Relaxed surfaces of N5Ti5O3ZrRa (I4/mmm)

Miller indices refer to the conventional cell with roughly a = 4.2 Å, c = 39.6 Å. A slab's termination, or an adsorbate's site, needn't be the most stable one. Unless it was free, the lattice is the bulk crystal's, which may come from another functional.

A (001) slab (10 N, 6 O, 2 Ra, 10 Ti and 2 Zr atoms), relaxed in r2SCAN:
30
Lattice="4.2257 0 0 0 4.2257 0 0 0 33.0495" pbc="T T F"
O 0 0 7.993
Ra 2.113 2.113 8.1
Zr 0 0 10.026
O 2.113 0 10.109
O 0 2.113 10.109
N 0 0 12.246
Ti 2.113 0 12.315
Ti 0 2.113 12.315
N 2.113 2.113 12.348
Ti 0 0 14.337
N 2.113 0 14.403
N 0 2.113 14.403
Ti 2.113 2.113 14.452
N 0 0 16.525
Ti 2.113 0 16.525
Ti 0 2.113 16.525
N 2.113 2.113 16.525
N 2.113 0 18.647
N 0 2.113 18.647
Ti 2.113 2.113 18.597
Ti 0 0 18.713
Ti 2.113 0 20.735
Ti 0 2.113 20.735
N 2.113 2.113 20.702
N 0 0 20.803
O 2.113 0 22.94
O 0 2.113 22.94
Zr 0 0 23.024
Ra 2.113 2.113 24.949
O 0 0 25.057

A (001) slab with N10Ti10 beyond the crystal's formula (20 N, 6 O, 2 Ra, 20 Ti and 2 Zr atoms), relaxed in r2SCAN:
50
Lattice="4.2257 0 0 0 4.2257 0 0 0 44.2648" pbc="T T F"
N 0 0 7.941
N 2.113 2.113 7.964
Ti 2.113 0 8.127
Ti 0 2.113 8.127
Ti 0 0 10.109
N 2.113 0 10.114
N 0 2.113 10.114
Ti 2.113 2.113 10.168
Ti 2.113 0 12.221
Ti 0 2.113 12.221
N 2.113 2.113 12.246
N 0 0 12.256
Ti 2.113 2.113 14.336
Ti 0 0 14.423
N 2.113 0 14.355
N 0 2.113 14.355
N 2.113 2.113 16.415
N 0 0 16.512
Ti 2.113 0 16.458
Ti 0 2.113 16.458
O 2.113 0 18.643
O 0 2.113 18.643
Zr 0 0 18.718
Ra 2.113 2.113 20.653
O 0 0 20.802
O 2.113 2.113 23.463
Ra 0 0 23.611
Zr 2.113 2.113 25.547
O 2.113 0 25.622
O 0 2.113 25.622
Ti 2.113 0 27.806
Ti 0 2.113 27.806
N 2.113 2.113 27.753
N 0 0 27.85
Ti 2.113 2.113 29.842
Ti 0 0 29.929
N 2.113 0 29.909
N 0 2.113 29.909
N 0 0 32.018
Ti 2.113 0 32.044
Ti 0 2.113 32.044
N 2.113 2.113 32.009
Ti 0 0 34.097
N 2.113 0 34.151
N 0 2.113 34.151
Ti 2.113 2.113 34.156
Ti 2.113 0 36.138
Ti 0 2.113 36.138
N 0 0 36.301
N 2.113 2.113 36.323

A (001) slab with Ra4O2 beyond the crystal's formula (20 N, 14 O, 8 Ra, 20 Ti and 4 Zr atoms), relaxed in r2SCAN:
66
Lattice="4.2257 0 0 0 8.4514 0 0 0 38.6714" pbc="T T F"
Ra 0 4.5 8.057
Ra 0 8.177 8.057
O 2.113 6.339 8.274
O 0 4.243 10.73
O 0 8.434 10.73
Ra 2.113 2.113 10.997
Ra 2.113 6.339 11.023
Zr 0 0.001 12.886
O 2.113 0.018 12.924
O 0 2.113 12.911
Zr 0 4.225 12.886
O 2.113 4.207 12.924
O 0 6.339 12.942
N 0 0 15.064
Ti 2.113 0.002 15.125
Ti 0 2.113 15.126
N 0 4.226 15.064
Ti 2.113 4.224 15.125
Ti 0 6.339 15.123
N 2.113 2.113 15.161
N 2.113 6.339 15.159
Ti 0 0 17.142
Ti 0 4.226 17.142
N 2.113 0 17.216
N 0 2.113 17.215
N 2.113 4.225 17.216
N 0 6.339 17.215
Ti 2.113 2.113 17.267
Ti 2.113 6.339 17.266
N 0 0 19.336
Ti 2.113 0 19.336
Ti 0 2.113 19.335
N 2.113 2.113 19.336
N 0 4.226 19.336
Ti 2.113 4.226 19.336
Ti 0 6.339 19.336
N 2.113 6.339 19.335
Ti 2.113 2.113 21.405
Ti 2.113 6.339 21.404
Ti 0 0 21.53
N 2.113 0 21.456
N 0 2.113 21.456
Ti 0 4.225 21.53
N 2.113 4.226 21.456
N 0 6.339 21.457
Ti 0 2.113 23.548
N 2.113 2.113 23.512
Ti 2.113 4.228 23.546
Ti 0 6.339 23.545
N 2.113 6.339 23.51
Ti 2.113 8.449 23.546
N 0 0 23.607
N 0 4.226 23.607
O 0 2.113 25.73
O 2.113 4.244 25.747
O 2.113 8.433 25.747
Zr 0 -0.001 25.786
Zr 0 4.226 25.786
O 0 6.339 25.76
Ra 2.113 2.113 27.648
Ra 2.113 6.339 27.675
O 0 0.018 27.942
O 0 4.208 27.942
O 2.113 2.113 30.397
Ra 0 0.274 30.615
Ra 0 3.952 30.615
